Relaxed point defects in Ho3Cu3AlSi2 (Cmc21)

Each is one defect in a periodic cell, named by the atoms that it adds and removes. Nearby atoms may have rearranged, and its site needn't be the most stable one. Unless it was free, the lattice is the bulk crystal's, which may come from another functional.

One Ho vacancy (Al6Cu18Ho17Si12), relaxed in r2SCAN:
53
Lattice="6.3025 3.6155 7.2831 -6.3025 3.6155 7.2831 0 -14.4622 -7.2831" pbc="T T T"
Al 0.064 -11.975 -5.63
Al 0.039 -9.659 -2.094
Cu -2.096 -8.416 -1.923
Cu 2.155 -8.372 -1.736
Cu -0.118 -4.774 -1.222
Ho -2.211 -10.803 -0.033
Ho 2.132 -10.706 -0.018
Ho 0.016 -7.279 -0.025
Ho -4.057 -7.239 -0.037
Ho 4.141 -7.146 0.025
Al -0.06 -4.668 1.532
Si -2.019 -1.261 1.535
Si -4.208 -4.851 1.746
Cu 4.22 -9.638 1.825
Si -2.027 -8.434 1.802
Si 2.084 -8.399 1.808
Cu -2.104 -5.992 1.834
Si 4.242 -4.791 1.849
Si 2.17 -1.16 1.845
Cu 0.035 -9.581 1.894
Cu 2.111 -5.981 1.928
Cu -4.118 -9.62 2.003
Cu 0.061 -2.286 2.201
Ho 4.157 -7.276 3.603
Ho -0.025 -7.127 3.635
Ho -2.192 -3.602 3.559
Ho 2.104 -3.601 3.62
Ho -6.18 -3.443 3.648
Ho -4.07 -0.04 3.558
Ho -3.985 -7.257 3.689
Ho 0.034 0.097 3.66
Ho 4.246 0.103 3.783
Si 2.077 -5.994 5.338
Al -0.017 -2.438 5.307
Si 4.215 -2.376 5.299
Si -2.075 1.21 5.377
Cu -4.155 2.433 5.395
Si -2.008 -6.013 5.504
Si -4.22 -2.285 5.48
Si 2.091 1.203 5.467
Cu -2.12 -1.164 5.59
Cu 2.141 -1.184 5.659
Cu 0.026 -4.841 5.842
Cu 0.007 2.393 5.82
Cu 4.147 2.224 6.192
Al 3.997 -0.26 7.243
Ho -0.055 -0.079 7.313
Ho -4.057 0.13 7.321
Ho -6.135 3.546 7.317
Cu 2.211 1.17 8.902
Al 0.011 2.464 8.892
Cu -2.087 1.243 9.395
Cu 0.021 -2.349 9.524

One Cu vacancy (Al6Cu17Ho18Si12), relaxed in r2SCAN:
53
Lattice="6.3025 3.6155 7.2831 -6.3025 3.6155 7.2831 0 -14.4622 -7.2831" pbc="T T T"
Al 0.024 -11.988 -5.642
Al 0.025 -9.709 -2.063
Cu -2.117 -8.437 -1.731
Cu 2.129 -8.431 -1.73
Cu -0.01 -4.868 -1.401
Ho -2.211 -10.843 -0.048
Ho 2.203 -10.807 -0.023
Ho -0.002 -7.373 -0.009
Ho -4.059 -7.172 0.01
Ho 4.113 -7.201 -0.009
Ho -0.001 -0.081 0.013
Al 0.027 -4.757 1.548
Si -2.048 -8.543 1.745
Si 2.077 -8.455 1.766
Si -4.296 -4.769 1.752
Si 4.212 -4.831 1.758
Si -2.078 -1.217 1.765
Si 2.064 -1.249 1.757
Cu -4.178 -9.659 1.936
Cu 2.092 -6.041 1.896
Cu 4.194 -9.643 1.955
Cu -0.026 -2.397 2.145
Cu 0.02 -9.612 2.172
Ho -3.983 -7.18 3.556
Ho 4.102 -7.246 3.614
Ho -0.04 -7.141 3.646
Ho -2.216 -3.687 3.619
Ho 2.183 -3.658 3.626
Ho 4.108 -0.053 3.62
Ho -4.121 -0.04 3.619
Ho 0.01 0.07 3.64
Al -0.004 -2.471 5.271
Si 2.073 1.258 5.349
Si -2.053 -5.997 5.431
Si 2.063 -6.008 5.394
Si -4.238 -2.395 5.401
Si 4.23 -2.391 5.418
Si -2.074 1.223 5.354
Cu -2.123 -1.211 5.518
Cu -4.199 2.42 5.514
Cu 4.187 2.427 5.549
Cu 2.113 -1.189 5.553
Cu 0.022 -4.851 5.826
Cu 0.002 2.372 5.786
Ho -4.079 0.049 7.229
Ho -0.031 -0.069 7.261
Ho 4.07 0.053 7.254
Al -0.006 2.468 8.888
Cu -2.123 1.195 9.178
Cu 2.113 1.225 9.192
Cu -0.007 -2.362 9.441
Ho -0.016 0.105 10.93
Al -0.009 4.759 12.553

One Al vacancy (Al5Cu18Ho18Si12), relaxed in r2SCAN:
53
Lattice="6.3025 3.6155 7.2831 -6.3025 3.6155 7.2831 0 -14.4622 -7.2831" pbc="T T T"
Al 0 -9.682 -2.038
Cu -2.135 -8.419 -1.668
Cu 2.135 -8.419 -1.668
Cu 0 -4.861 -1.47
Ho -2.183 -10.827 -0.018
Ho 2.183 -10.827 -0.018
Ho 0 -7.295 -0.006
Ho 0 0.004 0.009
Si -2.093 -8.426 1.714
Si 2.093 -8.426 1.714
Si -4.22 -4.863 1.725
Si 4.22 -4.863 1.725
Al 0 -4.77 1.669
Si -2.043 -1.23 1.737
Si 2.043 -1.23 1.737
Cu -4.121 -9.685 1.914
Cu 4.121 -9.685 1.914
Cu -2.131 -6.042 1.852
Cu 2.131 -6.042 1.852
Cu 0 -9.612 2.107
Cu 0 -2.363 2.235
Ho 0 -7.206 3.622
Ho -2.221 -3.651 3.626
Ho 2.221 -3.651 3.626
Ho -4.129 -0.033 3.625
Ho 4.129 -0.033 3.625
Ho 0 0.156 3.636
Ho -4.103 -7.26 3.651
Ho 4.103 -7.26 3.651
Al 0 -2.412 5.2
Si -2.07 -6.018 5.424
Si 2.07 -6.018 5.424
Cu 0 -4.853 5.433
Si -4.218 -2.395 5.419
Si 4.218 -2.395 5.419
Si -2.085 1.22 5.388
Si 2.085 1.22 5.388
Cu -2.128 -1.195 5.568
Cu 2.128 -1.195 5.568
Cu -4.192 2.417 5.59
Cu 4.192 2.417 5.59
Cu 0 2.368 5.793
Ho -2.077 -3.626 7.268
Ho 2.077 -3.626 7.268
Ho 0 -0.099 7.282
Ho -4.128 0.028 7.267
Ho 4.128 0.028 7.267
Al 0 2.446 8.898
Cu -2.119 1.193 9.208
Cu 2.119 1.193 9.208
Cu 0 -2.308 9.583
Ho 0 0.097 10.945
Al 0 4.774 12.591

One Si vacancy (Al6Cu18Ho18Si11), relaxed in r2SCAN:
53
Lattice="6.3025 3.6155 7.2831 -6.3025 3.6155 7.2831 0 -14.4622 -7.2831" pbc="T T T"
Al 0.012 -12.005 -5.691
Al 0.008 -9.684 -2.068
Cu 2.122 -8.428 -1.766
Cu -2.13 -8.421 -1.701
Cu -0.003 -4.86 -1.463
Ho -2.18 -10.818 -0.04
Ho 2.193 -10.8 -0.029
Ho 0.016 -7.328 -0.007
Ho -4.116 -7.173 -0.01
Ho 4.105 -7.2 -0.021
Ho -0.005 -0.088 -0.009
Al 0.004 -4.751 1.608
Si -2.085 -8.472 1.725
Si 4.224 -4.821 1.735
Si -2.054 -1.225 1.742
Si 2.073 -1.222 1.739
Si 2.074 -8.452 1.766
Cu -4.179 -9.658 1.873
Cu 4.18 -9.643 1.941
Cu -2.04 -6.078 1.902
Cu 2.12 -6.038 1.943
Cu 0.006 -9.605 2.166
Cu 0.006 -2.366 2.181
Ho -4.1 -7.292 3.623
Ho 4.098 -7.27 3.637
Ho 2.186 -3.653 3.617
Ho -2.197 -3.644 3.613
Ho -4.111 -0.032 3.628
Ho 4.122 -0.03 3.607
Ho -0.003 0.095 3.639
Ho 0.002 -7.152 3.65
Al -0.003 -2.461 5.268
Si -2.076 -6.004 5.371
Si 2.071 -6.003 5.4
Si -4.23 -2.398 5.373
Si 4.215 -2.381 5.42
Si -2.069 1.215 5.397
Si 2.076 1.211 5.419
Cu 2.117 -1.197 5.48
Cu -2.118 -1.198 5.574
Cu -4.182 2.416 5.587
Cu 4.179 2.413 5.57
Cu 0 -4.862 5.829
Cu 0.003 2.366 5.823
Ho 0.019 -0.1 7.3
Ho -4.117 0.026 7.251
Ho 4.111 0.031 7.269
Al -0.017 2.449 8.877
Cu -2.131 1.2 9.163
Cu 2.117 1.276 9.192
Cu -0.075 -2.419 9.557
Ho -0.042 0.111 10.941
Al -0.001 4.77 12.554
